Relaxed structures: I41md TaP(101) on P21/m ZrTe3(001)

5 cells of TaP(101) on 4 of ZrTe3(001), with [15-1] along [1-20]; the film is strained by +0.1% and −4.2% in the plane and +1.9% along its normal. The learned potential PET-MAD placed the film on the substrate, for up to three pairs of terminations. DFT then relaxed up to 6 Å on each side of the interface, with the rest of the substrate held and the rest of the film rigid, and the same atoms of each slab alone.

The interface (40 P, 40 Ta, 48 Te and 16 Zr atoms), relaxed in r2SCAN+rVV10:
144
Lattice="7.9433 5.9159 0 -7.9433 5.9159 0 0 0 46.08" pbc="T T F"
Te 0.996 0.997 7.12
Te -2.975 6.913 7.12
Te 0.996 6.913 7.12
Te 4.968 6.913 7.12
Te -2.98 3.787 7.169
Te 0.992 3.787 7.169
Te 4.964 3.787 7.169
Te 0.992 9.703 7.169
Zr -0.992 2.375 8.837
Zr 2.98 2.375 8.837
Zr -0.992 8.291 8.837
Zr 2.98 8.291 8.837
Te -4.964 5.337 9.981
Te -0.993 5.337 9.981
Te 2.979 5.337 9.981
Te 6.951 5.337 9.981
Te -2.979 2.367 11.04
Te 0.993 2.366 11.04
Te -2.979 8.283 11.04
Te 0.993 8.283 11.04
Zr -6.95 5.329 12.177
Zr -2.979 5.329 12.177
Zr 0.993 5.329 12.177
Zr 4.965 5.329 12.177
Te -4.965 3.914 13.843
Te -0.993 3.914 13.843
Te 2.979 3.914 13.843
Te -0.993 9.83 13.843
Te -0.993 0.789 13.916
Te -4.965 6.705 13.916
Te -0.993 6.705 13.916
Te 2.979 6.705 13.916
Te -2.979 2.373 17.217
Te 0.993 2.373 17.217
Te -2.979 8.288 17.217
Te 0.993 8.288 17.217
Te -2.979 5.163 17.29
Te 0.993 5.163 17.29
Te 4.965 5.163 17.29
Te 0.993 11.079 17.29
Zr -4.965 3.748 18.956
Zr -0.993 3.748 18.956
Zr 2.979 3.748 18.956
Zr -0.993 9.664 18.956
Te -0.918 0.822 19.977
Te -1.058 6.747 20.04
Te 2.911 6.736 19.98
Te -4.891 6.75 20.041
Te 4.964 3.829 21.148
Te 0.955 3.818 21.199
Te 1.032 9.737 21.197
Te -2.979 3.72 21.279
Zr 4.971 6.721 22.018
Zr 1.077 0.981 22.127
Zr 0.913 6.903 22.129
Zr -2.971 6.97 22.27
Te -4.96 5.54 23.786
Te -0.969 5.536 23.794
Te 2.966 5.773 23.789
Te 6.98 5.767 23.791
Te -0.936 8.28 24.243
Te 2.901 2.358 24.262
Te -1.312 2.81 25.669
Te 3.126 8.726 25.68
P 6.468 5.449 26.858
P 3.312 5.451 26.857
P -6.25 5.567 26.868
P 0.147 5.565 26.863
P -3.05 5.654 26.913
Ta 4.889 7.304 27.377
Ta -4.69 7.42 27.363
Ta -1.41 7.417 27.371
Ta 0.125 1.378 27.488
Ta 1.712 7.289 27.5
Ta -1.469 4.177 28.149
Ta 4.893 4.134 28.193
Ta -4.633 4.178 28.152
Ta 1.714 4.163 28.193
Ta 0.129 10.08 28.197
P -3.052 7.796 29.23
P -1.488 1.904 29.258
P 1.731 1.91 29.268
P 0.109 7.827 29.274
P 3.33 7.821 29.263
P -3.051 4.611 30.063
P 0.11 4.611 30.062
P 3.301 4.599 30.07
P -1.46 10.515 30.07
P 1.732 10.527 30.065
Ta 0.124 0.524 30.618
Ta -4.638 6.449 30.628
Ta -1.464 6.448 30.629
Ta 1.717 6.438 30.62
Ta 4.893 6.429 30.631
Ta -1.464 3.222 31.416
Ta 1.713 3.224 31.415
Ta -3.051 9.127 31.405
Ta 0.129 9.141 31.417
Ta 3.307 9.139 31.417
P -6.228 6.868 32.522
P -3.051 6.868 32.522
P 0.126 6.868 32.522
P 3.303 6.868 32.522
P 6.481 6.868 32.522
P -3.051 3.664 33.319
P 0.126 3.664 33.319
P 3.304 3.664 33.319
P -1.462 9.58 33.319
P 1.715 9.58 33.319
Ta -4.639 5.489 33.863
Ta -1.461 5.489 33.863
Ta 1.716 5.489 33.863
Ta 4.893 5.489 33.863
Ta 0.127 11.405 33.863
Ta -1.462 2.288 34.669
Ta 1.715 2.288 34.669
Ta -3.051 8.204 34.669
Ta 0.127 8.204 34.669
Ta 3.304 8.204 34.669
P -6.228 5.923 35.722
P -3.051 5.923 35.722
P 0.126 5.923 35.722
P 3.304 5.923 35.722
P 6.481 5.923 35.722
P -3.05 2.727 36.603
P 0.127 2.727 36.603
P 3.304 2.727 36.603
P -1.462 8.643 36.603
P 1.716 8.643 36.603
Ta -4.638 4.589 37.12
Ta -1.461 4.589 37.12
Ta 1.716 4.589 37.12
Ta 4.894 4.589 37.12
Ta 0.128 10.505 37.12
Ta -1.462 1.242 37.776
Ta -6.228 7.157 37.776
Ta -3.05 7.157 37.776
Ta 0.127 7.157 37.776
Ta 3.304 7.157 37.776
P -6.236 5.11 39.029
P -3.058 5.11 39.029
P 0.119 5.11 39.029
P 3.296 5.11 39.029
P 6.473 5.11 39.029

The strained slab of I41md TaP(101) alone (40 P and 40 Ta atoms), relaxed in r2SCAN+rVV10:
80
Lattice="7.9433 5.9159 0 -7.9433 5.9159 0 0 0 25.6" pbc="T T F"
P -6.223 5.583 6.732
P -3.046 5.583 6.732
P 0.132 5.583 6.732
P 3.309 5.583 6.732
P 6.486 5.583 6.732
Ta 0.132 1.447 7.369
Ta -4.634 7.363 7.369
Ta -1.457 7.363 7.369
Ta 1.72 7.363 7.369
Ta 4.898 7.363 7.369
Ta -4.634 4.17 8.028
Ta -1.457 4.17 8.028
Ta 1.72 4.17 8.028
Ta 4.898 4.17 8.028
Ta 0.132 10.086 8.028
P -1.457 1.934 9.164
P 1.72 1.934 9.164
P -3.046 7.85 9.164
P 0.132 7.85 9.164
P 3.309 7.85 9.164
P -3.046 4.626 9.93
P 0.132 4.626 9.93
P 3.309 4.626 9.93
P -1.457 10.542 9.93
P 1.72 10.542 9.93
Ta 0.131 0.55 10.506
Ta -4.634 6.466 10.506
Ta -1.457 6.466 10.506
Ta 1.72 6.466 10.506
Ta 4.897 6.466 10.506
Ta -1.457 3.257 11.299
Ta 1.72 3.257 11.299
Ta -3.046 9.173 11.299
Ta 0.132 9.173 11.299
Ta 3.309 9.173 11.299
P -6.223 6.904 12.406
P -3.046 6.904 12.406
P 0.131 6.904 12.406
P 3.308 6.904 12.406
P 6.486 6.904 12.406
P -3.046 3.7 13.203
P 0.131 3.7 13.203
P 3.309 3.7 13.203
P -1.457 9.616 13.203
P 1.72 9.616 13.203
Ta -4.634 5.525 13.747
Ta -1.456 5.525 13.747
Ta 1.721 5.525 13.747
Ta 4.898 5.525 13.747
Ta 0.132 11.441 13.747
Ta -1.457 2.325 14.552
Ta 1.72 2.325 14.552
Ta -3.046 8.24 14.552
Ta 0.132 8.24 14.552
Ta 3.309 8.24 14.552
P -6.223 5.959 15.605
P -3.046 5.959 15.605
P 0.131 5.959 15.605
P 3.309 5.959 15.605
P 6.486 5.959 15.605
P -3.045 2.763 16.487
P 0.132 2.763 16.487
P 3.309 2.763 16.487
P -1.457 8.679 16.487
P 1.721 8.679 16.487
Ta -4.633 4.625 17.003
Ta -1.456 4.625 17.003
Ta 1.721 4.625 17.003
Ta 4.899 4.625 17.003
Ta 0.133 10.541 17.003
Ta -1.457 1.278 17.66
Ta -6.223 7.194 17.66
Ta -3.045 7.194 17.66
Ta 0.132 7.194 17.66
Ta 3.309 7.194 17.66
P -6.231 5.146 18.913
P -3.053 5.146 18.913
P 0.124 5.146 18.913
P 3.301 5.146 18.913
P 6.478 5.146 18.913

The interface (40 P, 40 Ta, 48 Te and 16 Zr atoms), relaxed in r2SCAN+rVV10:
144
Lattice="7.9433 5.9159 0 -7.9433 5.9159 0 0 0 44.8" pbc="T T F"
Te 0.996 0.997 6.903
Te -2.975 6.913 6.903
Te 0.996 6.913 6.903
Te 4.968 6.913 6.903
Te -2.98 3.787 6.952
Te 0.992 3.787 6.952
Te 4.964 3.787 6.952
Te 0.992 9.703 6.952
Zr -0.992 2.375 8.62
Zr 2.98 2.375 8.62
Zr -0.992 8.291 8.62
Zr 2.98 8.291 8.62
Te -4.964 5.337 9.765
Te -0.993 5.337 9.765
Te 2.979 5.337 9.765
Te 6.951 5.337 9.765
Te -2.979 2.367 10.823
Te 0.993 2.366 10.823
Te -2.979 8.283 10.823
Te 0.993 8.283 10.823
Zr -6.95 5.329 11.96
Zr -2.979 5.329 11.96
Zr 0.993 5.329 11.96
Zr 4.965 5.329 11.96
Te -4.965 3.914 13.626
Te -0.993 3.914 13.626
Te 2.979 3.914 13.626
Te -0.993 9.83 13.626
Te -0.993 0.789 13.699
Te -4.965 6.705 13.699
Te -0.993 6.705 13.699
Te 2.979 6.705 13.699
Te -2.979 2.373 17.001
Te 0.993 2.373 17.001
Te -2.979 8.288 17.001
Te 0.993 8.288 17.001
Te -2.979 5.163 17.073
Te 0.993 5.163 17.073
Te 4.965 5.163 17.073
Te 0.993 11.079 17.073
Zr -4.965 3.748 18.739
Zr -0.993 3.748 18.739
Zr 2.979 3.748 18.739
Zr -0.993 9.664 18.739
Te 2.979 6.744 19.845
Te -0.99 0.819 19.863
Te -4.965 6.737 19.871
Te -0.996 6.735 19.861
Te -2.989 3.782 20.954
Te 0.979 3.785 20.961
Te 4.98 3.784 20.96
Te 1 9.697 20.954
Zr 0.988 0.876 22.086
Zr -2.973 6.791 22.083
Zr 1.008 6.784 22.052
Zr 4.947 6.784 22.054
Te 2.979 5.277 23.625
Te -4.967 5.251 23.711
Te -1.019 5.263 23.704
Te 6.976 5.26 23.711
Te -0.992 2.232 23.782
Te 2.978 2.254 23.775
Te -0.996 8.146 23.783
Te 2.978 8.141 23.787
P -5.01 5.007 26.328
P -1.795 5 26.34
P 1.358 4.994 26.337
P 4.5 4.995 26.339
P -0.282 10.917 26.339
P 1.334 1.755 27.037
P -3.413 7.672 27.038
P -1.853 1.765 27.065
P -0.228 7.681 27.069
P 2.93 7.681 27.084
Ta -3.402 3.607 27.61
Ta -1.862 9.517 27.649
Ta 1.325 9.524 27.607
Ta -0.22 3.6 27.654
Ta 2.929 3.599 27.665
Ta -0.261 0.408 28.383
Ta -5.011 6.331 28.378
Ta -1.82 6.323 28.384
Ta 1.35 6.31 28.397
Ta 4.511 6.311 28.396
P -5.011 4.061 29.518
P -1.831 4.062 29.528
P 1.346 4.065 29.546
P 4.516 4.064 29.545
P -0.249 9.978 29.526
P -6.603 6.758 30.319
P -3.421 6.758 30.32
P -0.242 6.761 30.33
P 2.931 6.763 30.335
P 6.105 6.761 30.329
Ta -3.424 2.683 30.887
Ta -0.247 2.676 30.89
Ta 2.932 2.671 30.89
Ta -1.833 8.593 30.889
Ta 1.344 8.599 30.887
Ta -5.012 5.38 31.691
Ta -1.835 5.38 31.691
Ta 1.342 5.38 31.691
Ta 4.52 5.38 31.691
Ta -0.246 11.296 31.691
P -1.834 3.105 32.786
P 1.343 3.104 32.786
P -3.423 9.021 32.786
P -0.246 9.021 32.786
P 2.932 9.021 32.786
P -6.6 5.762 33.591
P -3.423 5.762 33.591
P -0.246 5.762 33.591
P 2.932 5.762 33.591
P 6.109 5.762 33.591
Ta -0.245 1.691 34.078
Ta -5.011 7.607 34.078
Ta -1.833 7.607 34.078
Ta 1.344 7.607 34.078
Ta 4.521 7.607 34.078
Ta -5.011 4.414 34.983
Ta -1.834 4.414 34.983
Ta 1.343 4.414 34.983
Ta 4.521 4.414 34.983
Ta -0.245 10.33 34.983
P -1.834 2.099 35.906
P 1.343 2.099 35.906
P -3.423 8.015 35.906
P -0.245 8.015 35.906
P 2.932 8.015 35.906
P -3.423 4.85 36.981
P -0.246 4.85 36.981
P 2.931 4.85 36.981
P 6.109 4.85 36.981
P 1.343 10.766 36.981
Ta -0.246 0.869 37.327
Ta -5.012 6.784 37.327
Ta -1.835 6.784 37.327
Ta 1.343 6.784 37.327
Ta 4.52 6.784 37.327
Ta -1.838 3.196 37.989
Ta 1.34 3.196 37.989
Ta -3.426 9.112 37.989
Ta -0.249 9.112 37.989
Ta 2.928 9.112 37.989

The strained slab of I41md TaP(101) alone (40 P and 40 Ta atoms), relaxed in r2SCAN+rVV10:
80
Lattice="7.9433 5.9159 0 -7.9433 5.9159 0 0 0 25.6" pbc="T T F"
P -5.014 5.263 6.927
P -1.835 5.264 6.927
P 1.342 5.264 6.927
P 4.517 5.265 6.927
P -0.25 11.18 6.927
P -1.836 1.954 7.682
P 1.341 1.954 7.682
P -3.425 7.87 7.682
P -0.248 7.87 7.682
P 2.93 7.87 7.682
Ta -3.425 3.777 8.282
Ta -0.247 3.777 8.282
Ta 2.93 3.777 8.282
Ta -1.836 9.693 8.282
Ta 1.341 9.693 8.282
Ta -0.247 0.565 9.047
Ta -5.013 6.481 9.046
Ta -1.836 6.481 9.047
Ta 1.341 6.481 9.047
Ta 4.518 6.481 9.047
P -5.013 4.226 10.174
P -1.836 4.226 10.174
P 1.341 4.226 10.175
P 4.518 4.226 10.175
P -0.248 10.142 10.175
P 1.341 1.015 10.974
P -3.425 6.931 10.974
P -0.248 6.931 10.974
P 2.93 6.931 10.974
P 6.107 6.931 10.974
Ta -3.425 2.848 11.539
Ta -0.247 2.848 11.539
Ta 2.93 2.848 11.539
Ta -1.836 8.764 11.539
Ta 1.341 8.764 11.539
Ta -5.014 5.551 12.338
Ta -1.837 5.551 12.338
Ta 1.341 5.551 12.338
Ta 4.518 5.551 12.338
Ta -0.248 11.467 12.338
P -1.836 3.276 13.434
P 1.341 3.276 13.434
P -3.425 9.191 13.434
P -0.247 9.192 13.434
P 2.93 9.191 13.434
P -6.602 5.933 14.239
P -3.425 5.933 14.239
P -0.247 5.933 14.239
P 2.93 5.933 14.239
P 6.107 5.933 14.239
Ta -0.246 1.862 14.725
Ta -5.012 7.778 14.725
Ta -1.835 7.778 14.725
Ta 1.343 7.778 14.725
Ta 4.52 7.778 14.725
Ta -5.013 4.585 15.631
Ta -1.835 4.585 15.631
Ta 1.342 4.585 15.631
Ta 4.519 4.585 15.631
Ta -0.247 10.501 15.631
P -1.835 2.27 16.553
P 1.342 2.27 16.553
P -3.424 8.186 16.553
P -0.247 8.186 16.553
P 2.931 8.186 16.553
P -6.602 5.021 17.629
P -3.425 5.021 17.629
P -0.247 5.021 17.629
P 2.93 5.021 17.629
P 6.107 5.021 17.629
Ta -0.247 1.04 17.975
Ta -5.013 6.955 17.975
Ta -1.836 6.955 17.975
Ta 1.341 6.955 17.975
Ta 4.519 6.955 17.975
Ta -1.839 3.367 18.636
Ta 1.338 3.367 18.636
Ta 4.515 3.367 18.636
Ta -0.251 9.283 18.636
Ta 2.927 9.283 18.636
